Relaxed crystal structures

Ga2SeS (Pmn21), relaxed in r2SCAN+rVV10:
{"group": "Pmn2_1", "cell": {"a": 3.726, "b": 9.294, "c": 5.49}, "sites": [["Ga", "2a", 0, 0.876, 0.106], ["Ga", "2a", 0, 0.6288, 0.9495], ["S", "2a", 0, 0.0727, 0.8418], ["Se", "2a", 0, 0.399, 0.1651]]}

KRhGa2 (P4/nmm), relaxed in r2SCAN+rVV10:
{"group": "P4/nmm", "origin": 1, "cell": {"a": 4.015, "c": 13.249}, "sites": [["Rh", "2c", 0, 0.5, 0.0018], ["Ga", "4f", 0, 0, 0.1269], ["K", "2c", 0, 0.5, 0.341]]}

KPtGa2 (P21/c), relaxed in r2SCAN+rVV10:
{"group": "P2_1/c", "cell": {"a": 4.84, "b": 7.187, "c": 12.173, "beta": 113.22}, "sites": [["K", "4e", 0.1539, 0.1162, 0.3886], ["Pt", "4e", 0.4602, 0.066, 0.12], ["Ga", "4e", 0.0914, 0.5862, 0.4223], ["Ga", "4e", 0.4769, 0.1636, 0.7317]]}

CsPtGa2 (R-3m), relaxed in r2SCAN+rVV10:
{"group": "R-3m", "cell": {"a": 4.311, "c": 20.16}, "sites": [["Cs", "3a", 0, 0, 0], ["Pt", "3b", 0, 0, 0.5], ["Ga", "6c", 0, 0, 0.1912]]}

CsPtGa2 (R-3m), relaxed in r2SCAN:
{"group": "R-3m", "cell": {"a": 4.33, "c": 20.432}, "sites": [["Cs", "3a", 0, 0, 0], ["Pt", "3b", 0, 0, 0.5], ["Ga", "6c", 0, 0, 0.1906]]}

CsPdGa2 (R-3m), relaxed in r2SCAN+rVV10:
{"group": "R-3m", "cell": {"a": 4.344, "c": 20.163}, "sites": [["Cs", "3a", 0, 0, 0], ["Pd", "3b", 0, 0, 0.5], ["Ga", "6c", 0, 0, 0.1881]]}

CsPtGa2 (P-3m1), relaxed in r2SCAN+rVV10:
{"group": "P-3m1", "cell": {"a": 4.287, "c": 14.969}, "sites": [["Pt", "2d", "1/3", "2/3", 0.1137], ["Ga", "2d", "2/3", "1/3", 0.0569], ["Ga", "2c", 0, 0, 0.1503], ["Cs", "2d", "2/3", "1/3", 0.3246]]}

NaPtGa2 (P-3m1), relaxed in r2SCAN+rVV10:
{"group": "P-3m1", "cell": {"a": 4.264, "c": 9.119}, "sites": [["Pt", "2d", "1/3", "2/3", 0.1976], ["Ga", "2d", "2/3", "1/3", 0.0825], ["Ga", "2c", 0, 0, 0.2524], ["Na", "2d", "2/3", "1/3", 0.4206]]}

KPtGa2 (P-3m1), relaxed in r2SCAN+rVV10:
{"group": "P-3m1", "cell": {"a": 4.257, "c": 13.537}, "sites": [["Pt", "2d", "1/3", "2/3", 0.1274], ["Ga", "2d", "2/3", "1/3", 0.0612], ["Ga", "2c", 0, 0, 0.1686], ["K", "2d", "2/3", "1/3", 0.3366]]}

RbPtGa2 (R-3m), relaxed in r2SCAN+rVV10:
{"group": "R-3m", "cell": {"a": 4.303, "c": 64.835}, "sites": [["Rb", "3a", 0, 0, 0], ["Rb", "6c", 0, 0, 0.4029], ["Pt", "3b", 0, 0, 0.5], ["Pt", "6c", 0, 0, 0.1157], ["Ga", "6c", 0, 0, 0.1552], ["Ga", "6c", 0, 0, 0.2249], ["Ga", "6c", 0, 0, 0.4607]]}

NaPtGa2 (R-3m), relaxed in r2SCAN+rVV10:
{"group": "R-3m", "cell": {"a": 4.253, "c": 29.747}, "sites": [["Pt", "6c", 0, 0, 0.3924], ["Ga", "6c", 0, 0, 0.6931], ["Ga", "6c", 0, 0, 0.0771], ["Na", "6c", 0, 0, 0.7971]]}

NaPtGa2 (R-3m), relaxed in r2SCAN+rVV10:
{"group": "R-3m", "cell": {"a": 4.264, "c": 56.937}, "sites": [["Na", "6c", 0, 0, 0.346], ["Na", "6c", 0, 0, 0.8145], ["Pt", "6c", 0, 0, 0.7153], ["Pt", "6c", 0, 0, 0.4442], ["Ga", "6c", 0, 0, 0.0398], ["Ga", "6c", 0, 0, 0.3996], ["Ga", "6c", 0, 0, 0.7602], ["Ga", "6c", 0, 0, 0.12]]}

NaPtGa2 (R-3m), relaxed in r2SCAN:
{"group": "R-3m", "cell": {"a": 4.275, "c": 58.082}, "sites": [["Na", "6c", 0, 0, 0.3469], ["Na", "6c", 0, 0, 0.8135], ["Pt", "6c", 0, 0, 0.7158], ["Pt", "6c", 0, 0, 0.4436], ["Ga", "6c", 0, 0, 0.0405], ["Ga", "6c", 0, 0, 0.3997], ["Ga", "6c", 0, 0, 0.76], ["Ga", "6c", 0, 0, 0.1192]]}

NaPtGa2 (Pnma), relaxed in r2SCAN+rVV10:
{"group": "Pnma", "cell": {"a": 15.049, "b": 6.972, "c": 5.467}, "sites": [["Na", "4c", 0.1065, 0.25, 0.2379], ["Na", "4c", 0.3608, 0.25, 0.9676], ["Pt", "4c", 0.1875, 0.25, 0.7121], ["Pt", "4c", 0.4318, 0.25, 0.485], ["Ga", "8d", 0.0378, 0.054, 0.7344], ["Ga", "8d", 0.2095, 0.5511, 0.9502]]}

NaPtGa2 (Cmcm), relaxed in r2SCAN+rVV10:
{"group": "Cmcm", "cell": {"a": 4.198, "b": 9.881, "c": 6.825}, "sites": [["Na", "4c", 0, 0.0732, 0.25], ["Pt", "4c", 0, 0.7901, 0.25], ["Ga", "8f", 0, 0.3613, 0.051]]}

NaPtGa2 (Pnma), relaxed in r2SCAN+rVV10:
{"group": "Pnma", "cell": {"a": 7.438, "b": 6.933, "c": 5.626}, "sites": [["Na", "4c", 0.0285, 0.25, 0.1131], ["Pt", "4c", 0.3693, 0.25, 0.8665], ["Ga", "8d", 0.1654, 0.0529, 0.6022]]}
